Relaxed structures from a DFT study of these cases:
- an O vacancy with added F near the interface of amorphous HfO2 on amorphous InGaZnO4
- an O vacancy near the interface of amorphous HfO2 on amorphous InGaZnO4

They can include metastable forms and reference structures, such as a clean host or a free molecule. Learned potentials proposed many of the starting structures, and made any amorphous part.

A periodic cell (FGa20Hf40In20O159Zn20, net moment 1 μB), relaxed in r2SCAN:
260
Lattice="11 0 0 0 11 0 0 0 26.3517" pbc="T T T"
O 7.909 1.034 0.039
O 6.073 8.389 0.081
In 1.733 9.319 0.224
O 4.37 5.712 0.442
O 5.197 0.081 0.466
Ga 0.867 4.335 0.72
O 3.444 8.268 0.675
In 9.56 2.138 0.909
O 10.379 5.593 0.871
Zn 5.244 2.021 1.006
O 0.218 7.964 1.111
O 7.636 9.769 1.518
Zn 6.991 7.494 1.582
O 7.188 5.418 1.688
In 4.85 9.563 1.819
O 0.756 10.291 1.841
In 1.894 1.034 1.921
In 9.705 9.566 1.855
Zn 7.28 0.59 2.049
O 0.753 2.83 1.981
O 1.844 5.36 1.985
O 3.67 2.142 2.2
Ga 9.002 5.504 2.225
In 3.644 6.595 2.227
O 6.656 2.417 2.339
O 8.8 7.453 2.288
Ga 0.656 6.768 2.463
O 9.28 0.824 2.632
O 9.236 3.652 2.642
O 5.376 7.744 2.774
O 3.21 10.432 2.837
Zn 2.957 3.767 2.883
Zn 6.215 4.196 2.919
O 1.988 7.82 3.127
O 5.854 10.858 3.373
O 4.518 4.863 3.451
O 10.465 5.925 3.629
Ga 1.617 9.606 3.578
Zn 4.236 0.922 3.722
In 0.111 3.842 3.795
Zn 8.159 2.438 3.855
O 10.355 9.283 3.918
O 1.238 0.608 4.095
O 7.68 5.984 4.521
In 9.139 7.597 4.507
In 10.205 0.367 4.597
O 2.004 3.989 4.57
In 5.804 7.191 4.75
Ga 6.853 10.38 4.812
O 3.683 6.804 4.919
O 6.765 3.277 5.007
O 7.314 8.655 4.958
O 8.177 0.687 5.197
O 10.195 2.614 5.18
O 3.739 1.726 5.39
O 2.069 9.415 5.438
In 3.668 4.789 5.535
Ga 7.274 4.807 5.88
In 2.03 0.609 6.098
Zn 5.431 2.155 6.063
Ga 3.009 7.985 6.111
O 5.976 0.09 6.281
O 5.653 5.606 6.305
O 9.941 7.502 6.458
O 10.975 10.741 6.496
O 4.775 8.461 6.665
Zn 0.407 8.793 6.752
Ga 10.631 3.019 6.931
Ga 7.743 0.954 7.068
O 0.1 4.739 7.342
O 8.348 4.874 7.38
O 1.838 7.395 7.384
Ga 4.902 10.129 7.437
O 3.295 4.434 7.544
Ga 9.79 6.06 7.54
O 1.001 1.906 7.61
O 6.476 2.226 7.687
Zn 5.597 6.977 7.706
O 3.168 10.713 7.704
O 9.191 2.147 7.763
O 8.488 10.546 7.99
Zn 1.759 5.563 8.054
In 10.396 0.366 8.459
O 7.215 7.294 8.684
O 0.64 9.508 8.804
In 7.783 3.443 8.916
O 5.789 10.41 8.985
Zn 2.037 2.268 9.152
Ga 4.214 4.514 9.225
O 4.492 6.434 9.175
O 10.33 6.567 9.286
In 7.576 9.223 9.276
Ga 2.418 9.987 9.258
Zn 5.465 1.341 9.434
O 3.936 2.655 9.554
O 6.096 4.495 9.959
Ga 10.982 8.23 9.978
O 3.67 8.896 10.034
O 2.417 5.337 10.063
O 2.111 0.444 10.281
O 7.085 2.008 10.317
O 10 0.909 10.421
In 6.328 6.589 10.524
Ga 3.181 7.094 10.484
O 9.357 8.89 10.527
O 9.055 3.907 10.554
Ga 9.676 5.619 10.749
O 1.35 2.726 10.945
O 1.438 7.843 11.038
O 6.513 8.736 11.102
Ga 4.915 9.755 11.216
In 8.136 0.546 11.347
O 4.983 0.587 11.274
Zn 0.58 0.581 11.506
In 3.357 1.804 11.578
Ga 1.734 4.382 11.611
O 8.207 6.345 11.592
Zn 6.705 3.335 11.698
O 4.545 6.685 11.786
O 0.037 5.165 11.9
O 3.507 3.893 12.158
In 9.828 3.154 12.415
In 8.71 8.311 12.419
O 0.277 9.895 12.528
O 7.922 2.039 12.897
Ga 4.462 5.241 12.872
Ga 1.111 8.281 12.923
O 4.261 9.321 12.902
O 6.193 4.511 13.135
O 10.82 1.535 13.172
F 6.934 10.574 13.239
O 10.46 7.425 13.328
O 2.67 1.016 13.379
O 2.077 6.684 13.434
O 1.227 3.891 13.622
Zn 7.787 5.78 13.688
O 7.398 7.688 13.829
Zn 5.734 8.502 13.76
Zn 10.368 10.698 13.946
O 9.418 4.555 13.958
Hf 0.291 5.684 14.115
Zn 3.286 10.325 14.189
Hf 1.415 2.108 14.484
Hf 7.204 1.058 14.669
O 4.308 5.58 14.703
O 1.86 8.858 14.725
O 5.513 2.295 15.116
O 8.864 10.942 15.123
Hf 3.058 7.208 15.267
Hf 5.657 4.277 15.425
O 0.572 0.282 15.507
O 4.802 8.274 15.486
O 7.365 5.184 15.612
O 8.306 2.387 15.761
O 1.702 5.717 15.813
O 2.807 2.606 15.919
O 10.997 2.756 15.923
O 10.238 5.982 15.884
O 5.977 10.88 15.851
O 3.198 10.772 16.096
Hf 9.192 4.264 16.166
Hf 9.86 1.137 16.483
Hf 4.445 1.236 16.603
Hf 1.293 9.732 16.707
O 7.538 7.822 16.927
Hf 5.987 9.109 17.01
O 10.801 8.238 17.114
O 2.426 7.879 17.15
O 5.398 4.371 17.362
Hf 0.618 6.404 17.419
Hf 1.727 3.31 17.543
O 10.884 4.327 17.661
O 10.271 10.575 17.73
O 8.311 4.62 17.943
O 5.855 1.549 18.057
O 5.158 7.519 18.073
Hf 9.012 8.679 18.124
Hf 6.773 6.116 18.166
O 9.29 1.932 18.277
O 3.444 2.277 18.324
O 7.538 10.09 18.294
O 2.087 10.267 18.41
O 4.883 10.084 18.529
O 2.111 5.125 18.56
O 0.966 1.942 18.724
Hf 3.514 8.528 19.038
Hf 5.223 3.261 19.182
Hf 9.798 3.716 19.278
O 10.588 6.172 19.31
O 8.136 7.171 19.269
Hf 9.838 0.398 19.629
Hf 6.286 0.281 19.704
Hf 2.571 0.825 19.735
O 5.833 5.312 19.736
O 1.665 7.768 19.71
O 10.007 9.109 19.896
O 6.836 2.53 20.203
O 4.568 1.284 20.41
Hf 1.372 5.765 20.364
O 8.626 4.731 20.516
O 2.989 9.931 20.64
O 8.15 0.063 20.691
O 0.581 0.189 20.679
O 0.382 4.051 20.719
O 4.251 7.625 20.698
O 9.724 2.158 20.752
O 4.152 3.845 20.805
Hf 9.261 6.606 20.94
Hf 0.802 9.119 21.055
O 2.278 2.031 21.397
O 6.004 9.952 21.446
Hf 4.664 5.739 21.593
Hf 7.522 3.576 21.778
O 0.145 7.04 21.752
Hf 0.387 2.264 21.89
O 7.957 7.819 21.865
O 2.533 5.925 21.982
Hf 4.13 2.345 22.336
O 6.502 5.233 22.297
Hf 4.195 9.228 22.275
Hf 7.922 9.78 22.325
O 10.105 9.57 22.531
O 2.093 8.68 22.613
O 4.029 0.23 22.85
O 6.165 2.434 22.901
O 8.933 5.588 22.852
O 5.1 7.399 23.112
O 8.737 2.882 23.248
O 4.153 4.298 23.221
O 0.618 0.826 23.455
O 0.419 3.413 23.536
Hf 1.53 6.955 23.453
Hf 7.242 6.742 23.577
O 8.523 0.135 23.94
O 7.276 8.792 24.071
O 3.27 2.128 24.309
Hf 9.692 4.412 24.36
Hf 10.395 10.423 24.353
O 3.963 9.27 24.523
O 6.127 0.31 24.57
Hf 7.337 1.977 24.572
O 0.083 6.022 24.59
O 2.945 6.334 24.702
Hf 4.131 0.246 24.878
O 5.893 5.838 24.897
O 0.61 8.63 24.874
Hf 1.207 2.054 25.014
Hf 3.997 4.341 25.186
O 8.487 6.369 25.247
Hf 4.571 7.408 25.332
O 8.226 3.609 25.596
O 5.563 3.068 25.748
Hf 7.269 10.012 25.772
O 10.799 0.786 25.912
O 10.735 3.323 25.93
Hf 10.155 7.281 25.86
O 9.299 9.258 25.879
O 2.252 3.688 26.014
O 2.387 0.39 26.116
Zn 6.823 4.798 26.255

A periodic cell (FGa20Hf40In20O159Zn20, net moment 1 μB), relaxed in r2SCAN:
260
Lattice="11 0 0 0 11 0 0 0 26.3517" pbc="T T T"
O 7.882 1.038 0.043
O 6.068 8.392 0.071
In 1.732 9.326 0.221
O 4.372 5.712 0.436
O 5.185 0.085 0.457
Ga 0.859 4.355 0.715
O 3.445 8.278 0.672
O 10.355 5.592 0.849
In 9.521 2.173 0.906
Zn 5.254 2.022 1.014
O 0.233 7.963 1.108
O 7.613 9.782 1.523
Zn 6.999 7.521 1.574
O 7.185 5.44 1.7
In 4.848 9.585 1.829
In 9.701 9.6 1.845
O 0.758 10.303 1.83
In 1.884 1.058 1.922
O 0.762 2.862 1.978
O 1.846 5.397 1.959
Zn 7.286 0.6 2.088
O 3.672 2.162 2.189
Ga 9.003 5.519 2.225
In 3.65 6.62 2.213
O 8.81 7.477 2.267
O 6.658 2.428 2.353
Ga 0.672 6.795 2.478
O 9.285 0.822 2.612
O 9.231 3.664 2.638
O 5.385 7.764 2.756
O 3.206 10.464 2.825
Zn 2.955 3.794 2.851
Zn 6.225 4.21 2.937
O 2.001 7.843 3.144
O 4.521 4.904 3.431
O 5.843 10.873 3.396
O 10.467 5.944 3.616
Ga 1.618 9.635 3.571
Zn 4.229 0.952 3.724
In 0.112 3.858 3.793
Zn 8.168 2.477 3.889
O 10.371 9.303 3.904
O 1.226 0.647 4.082
O 2.012 4.025 4.539
O 7.706 5.994 4.517
In 9.148 7.627 4.487
In 10.198 0.38 4.589
In 5.84 7.198 4.718
Ga 6.834 10.399 4.841
O 3.727 6.875 4.933
O 6.762 3.317 5.028
O 7.32 8.677 4.97
O 8.168 0.706 5.195
O 10.16 2.631 5.158
O 3.747 1.743 5.4
O 2.103 9.486 5.426
In 3.681 4.84 5.485
Ga 7.293 4.842 5.91
In 2.026 0.648 6.089
Zn 5.429 2.208 6.082
Ga 3.047 8.066 6.11
O 5.995 0.124 6.331
O 5.681 5.67 6.316
O 9.944 7.558 6.436
O 10.97 10.758 6.494
O 4.772 8.563 6.734
Zn 0.424 8.836 6.738
Ga 10.601 3.049 6.906
Ga 7.741 0.987 7.066
O 0.134 4.769 7.227
O 8.375 4.911 7.404
O 1.849 7.486 7.364
O 3.271 4.521 7.48
Ga 9.833 6.079 7.463
Ga 4.888 10.23 7.507
O 0.96 1.932 7.601
O 6.483 2.258 7.72
Zn 5.606 7.06 7.684
O 3.154 10.814 7.749
O 9.192 2.149 7.755
Zn 1.742 5.655 7.991
O 8.49 10.584 8.008
In 10.408 0.399 8.464
O 7.173 7.346 8.782
O 0.688 9.58 8.845
In 7.833 3.432 8.98
Zn 1.976 2.343 9.121
Ga 4.201 4.564 9.106
O 5.736 10.546 9.087
O 4.543 6.53 9.188
O 10.473 6.598 9.185
In 7.612 9.252 9.257
Ga 2.451 10.081 9.309
Zn 5.485 1.552 9.418
O 3.836 2.728 9.525
O 6.038 4.424 9.703
O 2.48 5.471 9.966
Ga 0.052 8.246 9.959
O 3.755 9.072 10.153
O 2.052 0.539 10.329
O 9.416 3.841 10.304
O 7.218 1.979 10.394
O 9.997 0.809 10.492
In 6.379 6.334 10.458
Ga 3.3 7.226 10.473
O 9.409 8.821 10.533
Ga 9.806 5.59 10.584
O 1.245 2.918 10.912
O 1.527 7.873 11.031
O 6.902 9.617 11.23
Ga 5.064 10.108 11.178
In 8.171 0.381 11.384
O 5.001 0.983 11.391
O 8.269 6.173 11.412
Ga 1.818 4.597 11.475
Zn 0.549 0.322 11.567
In 3.187 1.922 11.591
O 0.136 5.298 11.839
O 4.7 6.74 11.812
Zn 6.324 2.637 12.011
In 10.312 3.126 12.104
O 3.464 3.992 12.109
In 8.775 8.068 12.405
O 0.397 9.814 12.678
Ga 4.535 5.225 12.851
Ga 1.162 8.186 12.941
O 4.536 9.549 12.878
O 7.438 1.407 13.073
O 6.132 4.246 13.073
F 8.658 10.058 13.062
O 10.738 1.425 13.18
O 2.63 0.982 13.365
O 2.127 6.579 13.417
O 10.502 7.358 13.382
Zn 7.802 5.443 13.487
O 7.243 7.327 13.535
O 1.164 3.764 13.575
Zn 5.646 8.239 13.644
O 9.493 4.397 13.811
Hf 0.297 5.58 14.093
Zn 10.331 10.607 14.062
Zn 3.332 10.289 14.154
Hf 1.356 2.015 14.503
O 4.335 5.505 14.679
O 1.95 8.76 14.716
Hf 7.208 0.977 14.963
O 5.482 2.226 15.267
Hf 3.065 7.099 15.295
O 4.812 8.147 15.433
O 8.824 10.857 15.439
Hf 5.651 4.206 15.456
O 7.393 5.035 15.466
O 0.548 0.218 15.564
O 1.692 5.609 15.819
O 10.232 5.929 15.831
O 5.867 10.745 15.836
O 8.32 2.355 15.872
O 2.762 2.513 15.928
O 10.999 2.723 15.954
Hf 9.184 4.231 16.133
O 3.159 10.686 16.065
Hf 9.891 1.106 16.614
Hf 4.367 1.155 16.666
Hf 1.335 9.659 16.697
O 7.531 7.763 16.924
Hf 5.959 9.021 17.004
O 10.781 8.209 17.097
O 2.413 7.805 17.161
O 5.427 4.387 17.387
Hf 0.578 6.36 17.404
Hf 1.692 3.284 17.53
O 10.85 4.304 17.668
O 8.299 4.633 17.904
O 10.245 10.543 17.858
O 5.845 1.513 18.054
O 5.128 7.481 18.085
Hf 8.998 8.675 18.136
Hf 6.764 6.094 18.225
O 3.421 2.256 18.332
O 7.466 10.024 18.298
O 9.252 1.911 18.367
O 2.083 10.242 18.4
O 4.834 10.069 18.493
O 2.083 5.105 18.553
O 0.935 1.902 18.698
Hf 3.494 8.505 19.059
Hf 5.211 3.236 19.196
Hf 9.768 3.721 19.296
O 10.573 6.165 19.3
O 8.111 7.176 19.29
Hf 6.254 0.238 19.697
Hf 9.816 0.392 19.71
O 1.649 7.761 19.723
Hf 2.542 0.801 19.753
O 5.811 5.297 19.773
O 9.971 9.032 19.942
O 6.822 2.531 20.207
O 4.55 1.265 20.403
Hf 1.361 5.758 20.357
O 8.588 4.75 20.5
O 2.977 9.917 20.643
O 8.108 0.044 20.698
O 0.578 0.167 20.699
O 0.362 4.045 20.703
O 4.234 7.609 20.71
O 9.695 2.17 20.818
O 4.133 3.826 20.807
Hf 9.254 6.626 20.947
Hf 0.777 9.095 21.075
O 2.262 2.029 21.392
O 5.977 9.929 21.444
Hf 4.649 5.72 21.613
Hf 7.523 3.571 21.79
O 0.138 7.028 21.759
Hf 0.381 2.287 21.918
O 7.938 7.816 21.878
O 2.514 5.906 21.982
Hf 4.121 2.335 22.339
O 6.492 5.22 22.312
Hf 4.178 9.216 22.288
Hf 7.896 9.773 22.35
O 10.081 9.577 22.538
O 2.08 8.666 22.62
O 4.009 0.223 22.848
O 8.929 5.58 22.842
O 6.152 2.431 22.893
O 5.088 7.392 23.118
O 4.143 4.293 23.222
O 8.705 2.902 23.298
O 0.601 0.838 23.462
O 0.41 3.437 23.543
Hf 1.522 6.939 23.461
Hf 7.236 6.733 23.579
O 8.504 0.131 23.952
O 7.26 8.786 24.081
O 3.26 2.128 24.304
Hf 9.67 4.432 24.396
Hf 10.377 10.434 24.367
O 3.949 9.268 24.522
O 6.11 0.313 24.56
Hf 7.3 1.996 24.6
O 0.074 6.031 24.601
O 2.943 6.326 24.702
Hf 4.114 0.246 24.878
O 5.89 5.833 24.899
O 0.593 8.639 24.877
Hf 1.195 2.056 25.027
Hf 3.99 4.342 25.189
O 8.489 6.353 25.236
Hf 4.571 7.409 25.335
O 5.562 3.061 25.739
O 8.222 3.608 25.655
Hf 7.25 10.025 25.779
O 10.776 0.796 25.916
O 10.733 3.328 25.929
Hf 10.147 7.294 25.874
O 9.284 9.265 25.891
O 2.246 3.694 26.012
O 2.371 0.403 26.108
Zn 6.813 4.815 26.276

A periodic cell (FGa20Hf40In20O159Zn20, charge -1), relaxed in r2SCAN:
260
Lattice="11 0 0 0 11 0 0 0 26.3517" pbc="T T T"
O 7.869 1.04 0.037
O 6.064 8.397 0.079
In 1.728 9.332 0.214
O 4.366 5.727 0.446
O 5.176 0.093 0.453
Ga 0.875 4.359 0.724
O 3.44 8.286 0.677
In 9.509 2.192 0.89
O 10.378 5.615 0.89
Zn 5.254 2.03 1.004
O 0.221 7.987 1.102
O 7.612 9.789 1.524
Zn 6.995 7.532 1.595
O 7.186 5.448 1.698
In 4.844 9.592 1.825
In 9.702 9.62 1.842
O 0.764 10.314 1.827
In 1.888 1.065 1.924
O 0.775 2.874 1.993
O 1.849 5.396 1.976
Zn 7.289 0.616 2.07
O 3.677 2.166 2.19
Ga 8.997 5.533 2.248
In 3.643 6.622 2.234
O 6.666 2.451 2.332
O 8.814 7.489 2.269
Ga 0.651 6.793 2.457
O 9.296 0.833 2.588
O 9.232 3.676 2.654
O 5.372 7.777 2.772
O 3.21 10.466 2.835
Zn 2.96 3.79 2.88
Zn 6.206 4.227 2.923
O 1.98 7.848 3.123
O 5.848 10.897 3.374
O 4.511 4.901 3.45
O 10.463 5.954 3.631
Ga 1.614 9.635 3.57
Zn 4.232 0.959 3.727
In 0.118 3.875 3.805
Zn 8.152 2.49 3.882
O 10.363 9.331 3.903
O 1.241 0.655 4.076
O 7.672 6.039 4.481
In 9.144 7.649 4.494
In 10.212 0.411 4.588
O 2.017 4.023 4.563
In 5.8 7.258 4.758
Ga 6.855 10.431 4.815
O 3.679 6.859 4.92
O 7.324 8.708 4.926
O 6.745 3.333 5.017
O 8.176 0.751 5.157
O 10.2 2.64 5.175
O 3.754 1.769 5.396
O 2.091 9.469 5.42
In 3.662 4.85 5.536
Ga 7.271 4.88 5.856
In 2.038 0.654 6.085
Zn 5.442 2.19 6.101
Ga 3.026 8.049 6.119
O 5.998 0.139 6.29
O 5.66 5.686 6.309
O 9.973 7.556 6.419
O 0.013 10.789 6.482
O 4.793 8.539 6.64
Zn 0.417 8.85 6.753
Ga 10.629 3.071 6.933
Ga 7.785 0.988 7.062
O 0.155 4.795 7.223
O 8.393 4.933 7.306
O 1.847 7.48 7.392
O 3.267 4.502 7.541
Ga 9.842 6.099 7.485
Ga 4.928 10.19 7.461
O 1.009 1.956 7.612
O 6.506 2.236 7.721
O 9.202 2.173 7.743
Zn 5.656 7.084 7.711
O 3.181 10.774 7.697
O 8.553 10.546 7.895
Zn 1.742 5.652 8.087
In 10.413 0.424 8.449
O 7.27 7.442 8.658
O 0.666 9.581 8.846
In 7.755 3.568 8.891
O 5.77 10.473 9.028
Zn 2.129 2.359 9.076
O 4.475 6.584 9.148
Ga 4.247 4.61 9.166
O 10.499 6.58 9.204
Ga 2.451 10.066 9.255
In 7.661 9.344 9.378
Zn 5.572 1.448 9.482
O 3.978 2.717 9.542
O 6.086 4.649 9.682
Ga 0.058 8.229 9.973
O 9.455 3.936 10.053
O 2.489 5.412 10.085
O 3.668 8.993 10.095
O 2.115 0.512 10.306
O 7.178 2.25 10.428
O 10.139 0.972 10.474
In 6.372 6.62 10.454
Ga 3.244 7.17 10.508
Ga 9.779 5.625 10.649
O 9.44 8.75 10.593
O 1.425 2.898 10.865
O 1.486 7.84 11.077
O 6.507 8.674 11.144
In 8.051 0.431 11.228
Ga 5.004 9.827 11.178
O 5.062 0.677 11.303
O 8.235 6.156 11.473
Zn 0.652 0.222 11.558
In 3.371 1.822 11.566
In 10.417 2.854 11.561
Ga 1.873 4.524 11.672
O 4.604 6.68 11.832
O 0.057 5.088 11.872
Zn 6.681 3.01 12.061
O 3.599 3.881 12.142
In 8.703 8.083 12.432
O 0.281 9.782 12.687
Ga 4.55 5.207 12.883
O 4.401 9.412 12.899
O 7.507 1.529 13.033
Ga 1.092 8.155 12.97
O 10.775 1.499 13.106
F 8.399 10.052 13.088
O 6.209 4.379 13.243
O 2.625 0.957 13.32
O 2.07 6.543 13.422
O 10.457 7.28 13.357
O 1.315 3.825 13.576
Zn 5.626 8.195 13.636
Zn 7.844 5.568 13.683
O 7.283 7.389 13.734
O 9.418 4.472 14.042
Zn 10.206 10.701 13.966
Hf 0.215 5.52 14.119
Zn 3.291 10.268 14.157
Hf 1.352 2.043 14.432
O 4.288 5.482 14.708
O 1.88 8.738 14.724
Hf 7.219 1.016 14.899
O 5.495 2.241 15.255
Hf 3.019 7.073 15.284
O 4.77 8.126 15.449
O 8.835 10.907 15.404
O 0.532 0.232 15.518
Hf 5.629 4.221 15.495
O 7.319 5.146 15.727
O 5.881 10.754 15.792
O 8.309 2.38 15.874
O 2.768 2.482 15.902
O 0.026 2.751 15.924
O 1.678 5.575 15.859
O 10.234 5.971 15.93
O 3.153 10.668 16.06
Hf 9.174 4.261 16.183
Hf 4.367 1.147 16.631
Hf 9.906 1.136 16.589
Hf 1.295 9.675 16.669
O 7.524 7.782 16.916
Hf 5.939 9.017 16.964
O 10.78 8.221 17.129
O 2.397 7.797 17.158
O 5.325 4.364 17.419
Hf 0.596 6.373 17.437
Hf 1.694 3.282 17.492
O 10.849 4.284 17.689
O 10.242 10.552 17.825
O 5.832 1.506 18.04
O 8.296 4.59 18.013
O 5.13 7.475 18.079
Hf 8.98 8.67 18.122
Hf 6.774 6.064 18.163
O 3.41 2.239 18.314
O 7.464 10.034 18.293
O 9.259 1.908 18.361
O 2.067 10.221 18.389
O 4.824 10.062 18.47
O 2.091 5.079 18.575
O 0.937 1.887 18.664
Hf 3.491 8.492 19.027
Hf 5.186 3.221 19.185
Hf 9.774 3.711 19.315
O 10.581 6.132 19.332
O 8.122 7.145 19.26
Hf 6.251 0.234 19.67
Hf 9.812 0.379 19.684
Hf 2.533 0.789 19.717
O 1.649 7.735 19.712
O 5.845 5.272 19.765
O 9.969 9.023 19.933
O 6.813 2.5 20.188
O 4.538 1.259 20.39
Hf 1.367 5.727 20.367
O 8.643 4.734 20.592
O 2.97 9.901 20.627
O 8.104 0.036 20.685
O 0.573 0.156 20.684
O 0.386 4.015 20.73
O 4.234 7.602 20.698
O 9.702 2.138 20.814
O 4.128 3.829 20.808
Hf 9.251 6.641 20.947
Hf 0.789 9.082 21.048
O 2.259 2.007 21.375
O 5.967 9.934 21.438
Hf 4.659 5.724 21.596
Hf 7.468 3.558 21.757
O 0.142 7.034 21.764
Hf 0.382 2.255 21.906
O 7.904 7.827 21.857
O 2.522 5.912 21.992
Hf 4.101 2.326 22.327
O 6.496 5.226 22.32
Hf 4.173 9.211 22.269
Hf 7.886 9.78 22.335
O 10.064 9.577 22.536
O 2.075 8.67 22.615
O 3.999 0.216 22.841
O 6.127 2.409 22.888
O 8.949 5.675 22.896
O 5.087 7.4 23.116
O 4.143 4.29 23.222
O 8.665 2.941 23.272
O 0.613 0.824 23.467
O 0.383 3.415 23.543
Hf 1.517 6.947 23.458
Hf 7.237 6.749 23.584
O 8.5 0.154 23.94
O 7.272 8.793 24.084
O 3.246 2.121 24.294
Hf 9.673 4.431 24.373
Hf 10.369 10.435 24.355
O 3.936 9.268 24.526
O 6.104 0.306 24.555
Hf 7.287 1.997 24.586
O 0.076 6.031 24.618
O 2.94 6.333 24.705
Hf 4.106 0.245 24.869
O 5.881 5.836 24.899
O 0.587 8.643 24.873
Hf 1.19 2.062 25.027
Hf 4.002 4.352 25.186
O 8.463 6.356 25.291
Hf 4.561 7.415 25.34
O 5.566 3.061 25.724
O 8.24 3.595 25.654
Hf 7.247 10.028 25.779
O 10.761 0.815 25.909
O 10.741 3.354 25.939
Hf 10.137 7.295 25.879
O 9.282 9.277 25.89
O 2.258 3.694 26.013
O 2.365 0.409 26.11
Zn 6.861 4.849 26.256
